Relaxed structures from a DFT study of V on Si's site at the Si core of the basal 90° Shockley partial in SiC (P63mc)

They can include metastable forms and reference structures, such as a clean host or a free molecule. Learned potentials proposed many of the starting structures, and made any amorphous part.

The defect in the dipole's cell (C448Si447V, charge +1), relaxed in r2SCAN:
896
Lattice="19.5527 -20.1928 -1.5565 17.7566 20.1928 1.5522 0 0 12.3107" pbc="T T T"
Si 8.974 -2.386 -0.185
C 8.89 -5.503 -0.064
C 17.577 -17.964 -0.017
Si 19.371 -17.341 -0.011
C 19.455 -15.449 -0.012
Si 15.944 -14.79 -0.013
Si 21.245 -14.824 -0.013
C 15.972 -12.902 -0.013
C 21.284 -12.922 -0.014
Si 14.209 -12.269 -0.012
Si 19.513 -12.288 -0.013
Si 24.853 -12.312 -0.02
C 14.206 -10.398 -0.013
C 19.521 -10.396 -0.012
C 24.865 -10.4 -0.014
Si 12.43 -9.787 -0.015
Si 17.743 -9.764 -0.011
Si 23.084 -9.759 -0.012
Si 28.433 -9.765 -0.016
C 12.412 -7.915 -0.019
C 17.721 -7.872 -0.01
C 23.076 -7.846 -0.009
C 28.442 -7.833 -0.01
Si 8.883 -7.351 -0.036
Si 14.171 -7.28 -0.012
Si 19.49 -7.242 -0.009
Si 24.857 -7.205 -0.008
Si 30.234 -7.209 -0.018
C 14.13 -5.404 -0.008
C 19.437 -5.351 -0.006
C 24.829 -5.289 -0.002
C 30.258 -5.288 -0.022
Si 10.644 -4.886 -0.019
Si 5.409 -4.812 -0.022
Si 15.874 -4.748 -0.005
Si 21.201 -4.709 -0.006
Si 32.08 -4.691 -0.014
Si 26.618 -4.632 0.025
C 10.653 -3.055 -0.009
C 5.49 -2.926 -0.02
C 15.774 -2.857 0.003
C 21.088 -2.812 -0.006
C 32.156 -2.781 -0.02
Si 13.988 -2.253 0.005
Si 3.789 -2.238 0.009
Si 19.266 -2.2 -0.002
Si 24.655 -2.13 0.017
Si 30.371 -2.112 -0.033
C 13.786 -0.366 0.029
C 19.061 -0.314 0.002
C 24.304 -0.253 -0.022
C 36.007 -0.303 -0.008
C 26.568 -2.684 0.073
C 4.054 -0.346 0.069
Si 5.932 0.243 0.122
Si 11.991 0.229 0.072
V 27.214 0.528 0.303
Si 9.406 0.204 1.202
C 8.072 -3.027 1.362
C 8.969 2.095 1.413
C 20.23 -17.98 1.53
C 22.12 -15.467 1.528
C 16.807 -15.431 1.525
Si 23.921 -14.852 1.521
Si 18.587 -14.807 1.525
C 13.327 -12.879 1.526
C 18.624 -12.912 1.526
C 23.954 -12.94 1.521
Si 16.859 -12.278 1.526
Si 22.179 -12.297 1.525
C 11.55 -10.409 1.525
C 16.861 -10.396 1.526
C 22.191 -10.395 1.527
C 27.54 -10.41 1.522
Si 9.773 -9.805 1.522
Si 15.086 -9.773 1.526
Si 20.409 -9.763 1.528
Si 25.76 -9.759 1.525
C 9.765 -7.942 1.51
C 15.063 -7.891 1.526
C 20.391 -7.862 1.53
C 25.761 -7.834 1.53
Si 11.53 -7.323 1.525
Si 16.824 -7.255 1.529
Si 22.167 -7.229 1.531
Si 27.548 -7.194 1.533
C 6.257 -5.456 1.515
C 11.509 -5.463 1.529
C 16.773 -5.37 1.533
C 22.119 -5.332 1.534
C 27.553 -5.268 1.545
Si 8.029 -4.876 1.456
Si 13.242 -4.785 1.53
Si 18.526 -4.727 1.534
Si 23.891 -4.682 1.535
Si 29.38 -4.659 1.53
C 2.887 -2.871 1.54
C 13.168 -2.895 1.543
C 18.414 -2.833 1.538
C 23.779 -2.783 1.538
C 29.44 -2.752 1.526
Si 6.372 -2.358 1.525
Si 11.396 -2.31 1.527
Si 16.61 -2.216 1.544
Si 21.938 -2.179 1.537
Si 33.114 -2.173 1.524
C 1.343 -0.317 1.549
C 21.703 -0.294 1.536
C 33.353 -0.279 1.497
Si 19.895 0.328 1.543
Si 35.161 0.337 1.522
Si 29.911 0.434 1.498
Si 25.075 0.524 1.496
C 3.353 2.194 1.549
C 19.73 2.22 1.545
Si 5.183 2.796 1.543
Si 10.753 2.757 1.515
Si 16.155 2.822 1.548
Si 21.47 2.867 1.546
Si 31.868 2.906 1.541
C 5.249 4.697 1.534
C 10.689 4.66 1.531
C 16.069 4.712 1.544
C 21.399 4.749 1.547
C 31.924 4.787 1.54
Si 7.057 5.306 1.508
Si 12.47 5.315 1.54
Si 17.838 5.356 1.544
Si 28.431 5.463 1.546
C 7.078 7.229 1.526
C 12.445 7.226 1.541
C 17.799 7.25 1.544
C 23.121 7.281 1.546
C 28.427 7.323 1.54
Si 10.655 7.852 1.537
Si 16.013 7.87 1.543
Si 21.342 7.888 1.544
Si 26.653 7.918 1.545
C 10.658 9.772 1.541
C 16.007 9.765 1.543
C 21.33 9.764 1.542
C 26.645 9.777 1.537
Si 14.23 10.402 1.543
Si 19.558 10.396 1.543
Si 24.868 10.384 1.539
C 14.251 12.31 1.545
C 19.572 12.287 1.543
C 24.866 12.251 1.534
Si 16.041 12.929 1.545
Si 21.348 12.899 1.541
C 16.094 14.825 1.547
C 21.389 14.78 1.542
Si 17.892 15.45 1.548
Si 16.255 17.994 1.55
Si 27.636 -2.124 1.604
C 11.156 -0.421 1.593
C 16.395 -0.331 1.561
Si 3.152 0.302 1.566
Si 14.571 0.285 1.585
C 14.384 2.178 1.551
C 30.083 2.311 1.551
C 24.921 2.376 1.565
Si 26.667 2.971 1.621
C 26.674 4.83 1.566
Si 23.147 5.404 1.552
C 18.002 17.346 1.553
C 6.745 -0.523 1.757
C 28.075 -0.258 1.785
C 8.277 -0.527 2.471
Si 8.808 -2.357 2.905
Si 8.883 -7.338 3.044
C 8.878 -5.479 3.019
Si 10.618 -4.83 3.049
C 24.385 -0.248 3.038
C 30.782 -0.238 2.994
Si 32.55 0.367 3.04
Si 7.942 2.718 2.971
C 7.955 4.641 3.026
C 17.573 -17.964 3.062
Si 19.368 -17.341 3.066
C 19.452 -15.448 3.065
Si 15.953 -14.779 3.065
Si 21.242 -14.823 3.065
C 15.978 -12.896 3.065
C 21.282 -12.921 3.064
Si 14.211 -12.273 3.067
Si 19.512 -12.288 3.065
Si 24.855 -12.314 3.057
C 14.208 -10.402 3.066
C 19.52 -10.396 3.067
C 24.867 -10.401 3.063
Si 12.433 -9.792 3.063
Si 17.742 -9.766 3.067
Si 23.084 -9.76 3.066
Si 28.433 -9.764 3.063
C 12.418 -7.925 3.059
C 17.72 -7.873 3.068
C 23.076 -7.847 3.069
C 28.441 -7.832 3.072
Si 14.173 -7.281 3.063
Si 19.489 -7.243 3.069
Si 24.857 -7.206 3.069
Si 30.234 -7.208 3.073
C 14.133 -5.405 3.065
C 19.435 -5.352 3.073
C 24.829 -5.293 3.071
C 30.259 -5.287 3.08
Si 5.409 -4.818 3.064
Si 15.874 -4.745 3.072
Si 21.198 -4.711 3.073
Si 32.085 -4.696 3.071
Si 26.616 -4.632 3.077
C 5.495 -2.94 3.072
C 10.575 -2.936 3.057
C 15.771 -2.852 3.08
C 21.082 -2.817 3.075
C 32.171 -2.796 3.074
C 26.561 -2.695 3.08
Si 3.785 -2.248 3.079
Si 13.98 -2.247 3.087
Si 19.262 -2.2 3.078
Si 24.671 -2.133 3.057
Si 30.399 -2.111 3.063
C 13.701 -0.365 3.141
C 3.972 -0.35 3.108
C 19.05 -0.315 3.076
C 35.998 -0.302 3.071
Si 5.766 0.24 3.145
Si 0.504 0.321 3.091
Si 17.247 0.312 3.088
Si 22.535 0.359 3.067
C 6.069 2.131 3.066
C 11.664 2.12 3.087
C 17.073 2.204 3.084
C 22.354 2.245 3.088
C 32.708 2.258 3.072
Si 2.488 2.83 3.091
Si 13.454 2.782 3.091
Si 18.825 2.844 3.082
Si 24.066 2.931 3.116
Si 34.488 2.873 3.073
Si 29.283 3.011 3.096
C 13.379 4.681 3.081
C 18.743 4.73 3.082
C 24.034 4.798 3.1
C 29.303 4.856 3.081
Si 9.759 5.278 3.065
Si 15.158 5.335 3.083
Si 20.5 5.375 3.084
Si 25.785 5.442 3.104
Si 31.075 5.443 3.08
C 9.759 7.207 3.075
C 15.123 7.239 3.082
C 20.465 7.262 3.083
C 25.773 7.306 3.086
Si 7.979 7.86 3.069
Si 13.334 7.86 3.082
Si 18.683 7.879 3.082
Si 23.995 7.904 3.084
Si 29.312 7.923 3.081
C 13.332 9.767 3.082
C 18.673 9.765 3.082
C 23.985 9.769 3.079
Si 11.554 10.417 3.08
Si 16.899 10.399 3.082
Si 22.212 10.391 3.08
C 11.568 12.344 3.083
C 16.919 12.298 3.083
C 22.217 12.27 3.079
Si 18.7 12.918 3.083
Si 23.99 12.869 3.073
Si 13.367 12.951 3.083
C 18.753 14.808 3.085
C 13.409 14.854 3.083
Si 20.539 15.427 3.083
Si 15.221 15.467 3.085
C 15.323 17.367 3.086
Si 18.911 17.979 3.093
Si 11.821 0.22 3.188
C 27.537 2.376 3.159
Si 27.869 0.569 3.492
Si 8.34 0.213 4.293
C 8.057 -3.006 4.496
Si 29.975 0.543 4.483
C 8.796 2.081 4.502
C 20.229 -17.979 4.605
Si 22.038 -17.36 4.609
C 22.119 -15.465 4.602
C 16.805 -15.433 4.603
Si 23.92 -14.851 4.596
Si 18.586 -14.808 4.605
C 13.324 -12.887 4.605
C 18.623 -12.913 4.605
C 23.954 -12.939 4.596
Si 16.859 -12.279 4.605
Si 22.179 -12.297 4.602
C 11.551 -10.408 4.602
C 16.86 -10.396 4.606
C 22.191 -10.396 4.604
C 27.539 -10.411 4.599
Si 9.774 -9.806 4.597
Si 15.085 -9.772 4.604
Si 20.409 -9.762 4.605
Si 25.761 -9.758 4.603
C 9.766 -7.944 4.583
C 15.063 -7.889 4.604
C 20.392 -7.861 4.608
C 25.76 -7.832 4.608
Si 11.528 -7.32 4.589
Si 16.824 -7.255 4.607
Si 22.168 -7.227 4.608
Si 27.544 -7.185 4.612
C 6.257 -5.462 4.596
C 11.508 -5.457 4.582
C 16.772 -5.37 4.61
C 22.124 -5.328 4.611
C 27.533 -5.247 4.624
Si 8.021 -4.867 4.555
Si 13.248 -4.796 4.604
Si 18.526 -4.727 4.612
Si 23.9 -4.677 4.612
Si 29.337 -4.609 4.607
C 2.889 -2.865 4.62
C 13.183 -2.917 4.614
C 18.413 -2.833 4.617
C 23.805 -2.772 4.608
C 29.331 -2.629 4.601
Si 11.415 -2.363 4.627
Si 6.376 -2.299 4.608
Si 16.611 -2.217 4.62
Si 21.945 -2.177 4.611
Si 33.124 -2.175 4.604
C 1.357 -0.317 4.639
C 16.408 -0.331 4.627
C 21.688 -0.296 4.593
C 33.348 -0.28 4.594
Si 14.596 0.287 4.642
Si 19.886 0.328 4.61
Si 35.155 0.338 4.61
Si 25.103 0.386 4.623
C 3.367 2.188 4.633
C 14.4 2.18 4.625
C 19.72 2.22 4.621
C 24.958 2.284 4.64
C 30.144 2.392 4.618
Si 10.684 2.684 4.599
Si 5.203 2.781 4.627
Si 16.162 2.825 4.623
Si 21.459 2.867 4.624
Si 31.896 2.941 4.615
C 10.656 4.619 4.61
C 5.256 4.686 4.614
C 16.074 4.714 4.621
C 21.395 4.751 4.623
C 26.664 4.835 4.647
C 31.942 4.811 4.616
Si 7.064 5.293 4.587
Si 12.453 5.295 4.617
Si 17.841 5.357 4.622
Si 23.14 5.418 4.628
Si 28.428 5.454 4.63
C 7.081 7.221 4.604
C 12.437 7.215 4.618
C 17.801 7.251 4.621
C 23.117 7.29 4.623
C 28.427 7.318 4.621
Si 10.653 7.853 4.614
Si 16.014 7.87 4.62
Si 21.34 7.891 4.622
Si 26.653 7.917 4.623
C 10.658 9.772 4.618
C 16.008 9.766 4.62
C 21.328 9.767 4.62
C 26.644 9.775 4.614
Si 14.23 10.404 4.62
Si 19.557 10.397 4.621
Si 24.869 10.386 4.616
C 14.251 12.312 4.621
C 19.571 12.286 4.621
C 24.867 12.255 4.611
Si 16.041 12.93 4.622
Si 21.346 12.898 4.619
C 16.094 14.826 4.623
C 21.388 14.779 4.62
Si 17.892 15.451 4.624
C 18.001 17.35 4.63
Si 16.252 17.995 4.627
Si 27.378 -2.072 4.672
C 6.593 -0.403 4.687
Si 3.179 0.297 4.665
Si 26.667 2.98 4.68
C 11.026 -0.534 4.837
C 26.874 -0.239 4.804
C 9.484 -0.554 5.513
Si 8.974 -2.385 5.97
C 17.578 -17.965 6.139
Si 19.371 -17.342 6.144
C 19.455 -15.449 6.143
Si 15.943 -14.792 6.141
Si 21.245 -14.824 6.143
C 15.971 -12.903 6.142
C 21.284 -12.922 6.141
Si 14.208 -12.271 6.141
Si 19.513 -12.288 6.143
Si 24.853 -12.313 6.135
C 14.205 -10.399 6.142
C 19.521 -10.396 6.144
C 24.865 -10.4 6.141
Si 12.43 -9.786 6.14
Si 17.743 -9.764 6.144
Si 23.084 -9.759 6.143
Si 28.434 -9.765 6.138
C 12.412 -7.914 6.136
C 17.721 -7.872 6.145
C 23.075 -7.847 6.147
C 28.442 -7.835 6.144
Si 8.883 -7.351 6.119
Si 14.171 -7.28 6.143
Si 19.489 -7.242 6.147
Si 24.857 -7.204 6.148
Si 30.235 -7.21 6.136
C 8.89 -5.503 6.092
C 14.13 -5.404 6.147
C 30.26 -5.29 6.131
Si 10.644 -4.886 6.136
Si 5.408 -4.812 6.133
Si 32.082 -4.692 6.141
C 10.653 -3.055 6.147
C 5.49 -2.926 6.136
C 32.162 -2.785 6.134
Si 30.377 -2.113 6.121
C 24.228 -0.266 6.122
C 36.003 -0.303 6.145
C 30.652 -0.219 6.073
Si 22.483 0.35 6.141
Si 32.503 0.373 6.12
C 11.691 2.121 6.143
Si 7.954 2.722 6.09
C 7.958 4.644 6.125
Si 9.76 5.281 6.144
Si 7.979 7.86 6.146
C 19.436 -5.351 6.15
C 24.828 -5.29 6.154
Si 15.874 -4.747 6.15
Si 21.199 -4.709 6.15
Si 26.617 -4.627 6.185
C 15.775 -2.856 6.159
C 21.085 -2.813 6.151
C 26.562 -2.69 6.242
Si 13.989 -2.253 6.16
Si 3.789 -2.238 6.165
Si 19.264 -2.199 6.155
Si 24.639 -2.123 6.174
C 13.787 -0.366 6.185
C 4.053 -0.346 6.225
C 19.056 -0.313 6.16
Si 11.992 0.229 6.227
Si 0.497 0.323 6.164
Si 17.241 0.311 6.17
C 6.099 2.14 6.183
C 17.069 2.204 6.166
C 22.346 2.245 6.157
C 32.7 2.257 6.151
C 27.516 2.355 6.222
Si 13.466 2.794 6.155
Si 18.824 2.842 6.163
Si 24.062 2.937 6.159
Si 34.485 2.87 6.155
Si 29.271 2.953 6.172
C 13.384 4.688 6.156
C 18.743 4.729 6.162
C 24.029 4.803 6.16
C 29.295 4.822 6.165
Si 15.161 5.338 6.158
Si 20.5 5.374 6.163
Si 25.781 5.449 6.177
Si 31.067 5.43 6.157
C 9.76 7.21 6.152
C 15.125 7.24 6.159
C 20.465 7.262 6.161
C 25.77 7.312 6.164
Si 13.335 7.859 6.156
Si 18.683 7.879 6.161
Si 23.994 7.906 6.162
Si 29.313 7.925 6.157
C 13.334 9.765 6.157
C 18.673 9.765 6.16
C 23.984 9.77 6.156
Si 11.556 10.412 6.157
Si 16.899 10.399 6.16
Si 22.211 10.391 6.158
C 11.574 12.332 6.16
C 16.918 12.298 6.161
C 22.217 12.27 6.157
Si 13.369 12.948 6.161
Si 18.7 12.919 6.16
Si 23.991 12.867 6.152
C 13.415 14.849 6.163
C 18.753 14.809 6.162
Si 20.539 15.43 6.162
Si 15.224 15.466 6.163
C 15.33 17.366 6.165
Si 18.912 17.98 6.173
Si 5.932 0.243 6.277
Si 27.167 0.541 6.519
Si 9.406 0.204 7.357
C 8.072 -3.027 7.517
Si 8.029 -4.876 7.612
Si 25.078 0.535 7.567
C 8.969 2.095 7.568
C 20.231 -17.98 7.686
C 22.12 -15.467 7.683
C 16.807 -15.432 7.68
Si 23.921 -14.852 7.676
Si 18.587 -14.807 7.68
C 13.327 -12.879 7.681
C 18.624 -12.912 7.681
C 23.954 -12.94 7.676
Si 16.859 -12.279 7.68
Si 22.179 -12.297 7.68
C 11.55 -10.407 7.68
C 16.86 -10.397 7.681
C 22.191 -10.396 7.682
C 27.54 -10.41 7.677
Si 9.773 -9.804 7.678
Si 15.086 -9.773 7.681
Si 20.409 -9.763 7.683
Si 25.761 -9.759 7.68
C 9.765 -7.941 7.666
C 15.063 -7.891 7.681
C 20.391 -7.863 7.685
C 25.762 -7.835 7.685
Si 11.53 -7.322 7.681
Si 16.824 -7.255 7.684
Si 22.166 -7.229 7.686
Si 27.549 -7.196 7.687
C 6.256 -5.456 7.67
C 11.509 -5.463 7.684
C 16.773 -5.37 7.689
C 22.118 -5.332 7.689
C 27.558 -5.275 7.697
Si 13.242 -4.785 7.685
Si 18.526 -4.726 7.69
Si 23.89 -4.682 7.691
Si 29.385 -4.663 7.684
C 2.887 -2.871 7.695
C 13.168 -2.895 7.698
C 18.414 -2.833 7.695
C 23.775 -2.785 7.697
C 29.455 -2.763 7.682
Si 6.372 -2.358 7.681
Si 11.396 -2.31 7.682
Si 16.61 -2.216 7.7
Si 21.937 -2.178 7.695
Si 33.117 -2.175 7.678
Si 27.663 -2.104 7.748
C 11.156 -0.421 7.748
C 1.341 -0.317 7.703
C 16.396 -0.331 7.719
C 21.693 -0.294 7.697
C 33.355 -0.281 7.654
Si 3.151 0.302 7.721
Si 14.572 0.285 7.741
Si 19.893 0.328 7.703
Si 35.161 0.337 7.677
Si 29.936 0.396 7.664
C 3.352 2.194 7.705
C 14.384 2.178 7.707
C 19.727 2.22 7.702
C 30.087 2.289 7.706
C 24.913 2.386 7.709
Si 5.182 2.796 7.698
Si 10.754 2.757 7.671
Si 16.155 2.822 7.704
Si 21.467 2.867 7.7
Si 31.863 2.898 7.693
Si 26.661 3 7.745
C 5.249 4.697 7.69
C 10.689 4.66 7.686
C 16.07 4.712 7.7
C 21.398 4.749 7.703
C 31.923 4.782 7.695
C 26.666 4.851 7.723
Si 7.057 5.306 7.663
Si 12.47 5.315 7.695
Si 17.839 5.356 7.7
Si 23.145 5.407 7.706
Si 28.428 5.465 7.698
C 7.078 7.229 7.681
C 12.445 7.226 7.696
C 17.8 7.25 7.699
C 23.12 7.284 7.702
C 28.427 7.325 7.695
Si 10.655 7.852 7.692
Si 16.013 7.87 7.699
Si 21.342 7.889 7.7
Si 26.652 7.921 7.7
C 10.659 9.771 7.696
C 16.008 9.765 7.699
C 21.329 9.765 7.698
C 26.644 9.778 7.692
Si 14.23 10.402 7.698
Si 19.558 10.397 7.698
Si 24.867 10.385 7.694
C 14.251 12.309 7.7
C 19.572 12.287 7.699
C 24.866 12.251 7.69
Si 16.04 12.929 7.7
Si 21.347 12.899 7.696
C 16.094 14.825 7.702
C 21.389 14.781 7.697
Si 17.891 15.45 7.703
C 18.002 17.347 7.708
Si 16.254 17.994 7.704
C 6.745 -0.523 7.913
C 28.169 -0.244 7.857
C 8.277 -0.527 8.626
Si 8.808 -2.357 9.06
Si 7.942 2.718 9.126
C 17.573 -17.964 9.218
Si 19.368 -17.341 9.222
C 19.452 -15.448 9.22
Si 15.954 -14.779 9.219
Si 21.242 -14.823 9.22
C 15.978 -12.896 9.22
C 21.282 -12.921 9.219
Si 14.212 -12.271 9.22
Si 19.512 -12.288 9.22
Si 24.856 -12.314 9.213
C 14.208 -10.401 9.22
C 19.52 -10.396 9.222
C 24.867 -10.401 9.219
Si 12.433 -9.791 9.218
Si 17.742 -9.766 9.222
Si 23.084 -9.76 9.221
Si 28.434 -9.765 9.219
C 12.418 -7.925 9.214
C 17.72 -7.873 9.223
C 23.076 -7.847 9.224
C 28.442 -7.834 9.228
Si 8.883 -7.338 9.2
Si 14.174 -7.281 9.218
Si 19.489 -7.242 9.225
Si 24.857 -7.206 9.224
Si 30.235 -7.211 9.228
C 8.878 -5.479 9.175
C 14.133 -5.405 9.22
C 19.435 -5.352 9.229
C 24.831 -5.294 9.226
C 30.263 -5.292 9.236
Si 5.409 -4.818 9.219
Si 10.618 -4.83 9.205
Si 15.874 -4.746 9.228
Si 21.199 -4.71 9.229
Si 32.088 -4.699 9.226
Si 26.621 -4.636 9.223
C 5.495 -2.94 9.227
C 10.575 -2.936 9.212
C 15.771 -2.853 9.236
C 21.083 -2.816 9.234
C 32.18 -2.801 9.23
C 26.574 -2.706 9.218
Si 3.784 -2.248 9.234
Si 13.979 -2.247 9.242
Si 19.264 -2.2 9.235
Si 24.686 -2.129 9.202
Si 30.413 -2.117 9.218
C 19.056 -0.315 9.239
C 35.998 -0.302 9.228
C 24.413 -0.241 9.164
C 30.807 -0.247 9.169
Si 0.503 0.321 9.246
Si 17.25 0.312 9.247
Si 22.555 0.36 9.211
Si 32.561 0.363 9.205
C 6.068 2.131 9.222
C 11.664 2.12 9.242
C 17.074 2.204 9.241
C 22.359 2.246 9.242
C 32.709 2.256 9.228
Si 2.488 2.83 9.246
Si 13.454 2.782 9.246
Si 18.827 2.844 9.239
Si 34.488 2.873 9.229
Si 29.283 3.007 9.235
C 7.955 4.641 9.181
C 13.379 4.681 9.237
C 18.744 4.73 9.239
C 29.303 4.854 9.232
Si 9.76 5.278 9.22
Si 15.158 5.335 9.239
Si 20.501 5.375 9.24
Si 31.075 5.442 9.232
C 9.759 7.207 9.23
C 15.123 7.239 9.238
C 20.465 7.262 9.239
C 25.771 7.313 9.244
Si 7.979 7.86 9.224
Si 13.334 7.86 9.237
Si 18.684 7.879 9.238
Si 23.994 7.906 9.241
Si 29.313 7.925 9.234
C 13.333 9.767 9.237
C 18.673 9.765 9.237
C 23.984 9.77 9.235
Si 11.554 10.417 9.235
Si 16.899 10.399 9.237
Si 22.211 10.392 9.236
C 11.569 12.342 9.238
C 16.919 12.298 9.238
C 22.217 12.271 9.235
Si 13.367 12.949 9.237
Si 18.7 12.918 9.238
Si 23.99 12.87 9.228
C 18.752 14.808 9.24
C 13.411 14.851 9.238
Si 20.539 15.428 9.239
Si 15.222 15.466 9.24
C 15.326 17.366 9.241
Si 18.91 17.979 9.248
C 13.701 -0.365 9.297
C 3.971 -0.35 9.263
Si 5.766 0.24 9.3
Si 11.821 0.22 9.344
C 27.533 2.38 9.283
Si 24.069 2.936 9.254
C 24.033 4.803 9.256
Si 25.782 5.452 9.255
Si 27.871 0.566 9.536
Si 8.339 0.213 10.448
Si 29.967 0.543 10.632
C 9.766 -7.944 10.738
Si 11.528 -7.32 10.744
C 11.507 -5.457 10.737
Si 8.021 -4.867 10.711
C 8.057 -3.006 10.651
Si 25.128 0.4 10.748
C 8.796 2.081 10.658
Si 7.064 5.293 10.743
C 20.229 -17.978 10.76
Si 22.038 -17.36 10.764
C 22.119 -15.465 10.757
C 16.805 -15.433 10.759
Si 23.92 -14.851 10.751
Si 18.586 -14.808 10.76
C 13.326 -12.882 10.76
C 18.623 -12.913 10.76
C 23.954 -12.939 10.752
Si 16.859 -12.278 10.76
Si 22.179 -12.297 10.757
C 11.551 -10.408 10.757
C 16.86 -10.396 10.761
C 22.191 -10.395 10.76
C 27.539 -10.411 10.754
Si 9.774 -9.806 10.753
Si 15.086 -9.771 10.759
Si 20.41 -9.762 10.761
Si 25.761 -9.758 10.758
C 15.063 -7.889 10.759
C 20.393 -7.86 10.763
C 25.761 -7.833 10.763
Si 16.824 -7.255 10.762
Si 22.17 -7.226 10.763
Si 27.544 -7.187 10.766
C 6.257 -5.462 10.752
C 16.772 -5.37 10.766
C 22.127 -5.326 10.766
C 27.535 -5.248 10.776
Si 13.248 -4.797 10.759
Si 18.526 -4.727 10.768
Si 23.904 -4.674 10.764
Si 29.341 -4.616 10.76
C 2.89 -2.865 10.775
C 13.182 -2.917 10.77
C 18.412 -2.834 10.773
C 23.816 -2.766 10.762
C 29.339 -2.637 10.752
Si 11.415 -2.363 10.782
Si 6.376 -2.299 10.763
Si 16.611 -2.217 10.775
Si 21.954 -2.178 10.765
Si 33.126 -2.175 10.761
Si 27.402 -2.094 10.798
C 6.593 -0.403 10.842
C 1.357 -0.317 10.794
C 16.408 -0.331 10.783
C 21.72 -0.294 10.753
C 26.905 -0.264 10.839
C 33.355 -0.281 10.759
Si 3.179 0.297 10.821
Si 14.596 0.287 10.798
Si 19.901 0.328 10.769
Si 35.159 0.338 10.769
C 3.367 2.188 10.788
C 14.4 2.18 10.78
C 19.727 2.219 10.778
C 24.969 2.291 10.788
C 30.137 2.392 10.768
Si 10.684 2.684 10.754
Si 5.203 2.781 10.782
Si 16.163 2.825 10.779
Si 21.466 2.866 10.778
Si 31.896 2.941 10.767
Si 26.674 2.985 10.797
C 10.656 4.619 10.766
C 5.256 4.686 10.77
C 16.074 4.714 10.777
C 21.398 4.749 10.78
C 26.669 4.838 10.797
C 31.942 4.81 10.77
Si 12.453 5.295 10.772
Si 17.841 5.357 10.777
Si 23.142 5.417 10.784
Si 28.432 5.458 10.778
C 7.081 7.221 10.759
C 12.437 7.215 10.773
C 17.801 7.251 10.777
C 23.117 7.289 10.78
C 28.428 7.321 10.775
Si 10.653 7.853 10.769
Si 16.014 7.87 10.776
Si 21.34 7.891 10.778
Si 26.653 7.918 10.779
C 10.658 9.772 10.773
C 16.008 9.766 10.776
C 21.328 9.766 10.775
C 26.644 9.776 10.77
Si 14.23 10.404 10.775
Si 19.557 10.397 10.776
Si 24.869 10.387 10.772
C 14.251 12.312 10.777
C 19.571 12.286 10.777
C 24.867 12.255 10.766
Si 16.041 12.93 10.777
Si 21.346 12.898 10.775
C 16.094 14.825 10.779
C 21.388 14.779 10.776
Si 17.892 15.451 10.78
C 18.001 17.349 10.786
Si 16.252 17.994 10.782
C 11.026 -0.534 10.992
C 9.483 -0.554 11.668
C 30.632 -0.214 12.233
Si 7.954 2.722 12.245
Si 0.499 0.323 12.32
Si 17.243 0.311 12.324
Si 22.514 0.356 12.304
Si 32.5 0.374 12.277
C 6.099 2.14 12.338
C 11.69 2.121 12.298
C 17.071 2.204 12.32
C 22.358 2.245 12.315
C 32.695 2.259 12.307
Si 13.466 2.795 12.31
Si 18.826 2.841 12.318
Si 24.072 2.933 12.315
Si 34.484 2.87 12.31
Si 29.299 2.982 12.32
C 7.958 4.644 12.28
C 13.383 4.688 12.312
C 18.743 4.728 12.317
C 24.035 4.797 12.317
C 29.303 4.839 12.317
Si 9.76 5.282 12.3
Si 15.161 5.339 12.313
Si 20.501 5.373 12.318
Si 25.786 5.442 12.333
Si 31.075 5.438 12.311
C 9.76 7.21 12.307
C 15.125 7.24 12.314
C 20.465 7.261 12.317
C 25.773 7.306 12.321
Si 7.979 7.86 12.301
Si 13.335 7.859 12.311
Si 18.683 7.879 12.316
Si 23.995 7.904 12.318
Si 29.313 7.925 12.313
C 13.334 9.765 12.313
C 18.673 9.765 12.315
C 23.985 9.769 12.312
Si 11.556 10.412 12.313
Si 16.899 10.399 12.315
Si 22.212 10.39 12.313
C 11.574 12.332 12.317
C 16.918 12.298 12.316
C 22.218 12.269 12.312
Si 13.369 12.947 12.318
Si 18.7 12.919 12.316
Si 23.991 12.867 12.307
C 13.416 14.849 12.321
C 18.753 14.809 12.318
Si 20.539 15.43 12.317
Si 15.225 15.465 12.319
C 15.331 17.365 12.322
Si 18.912 17.98 12.328
C 27.54 2.387 12.362
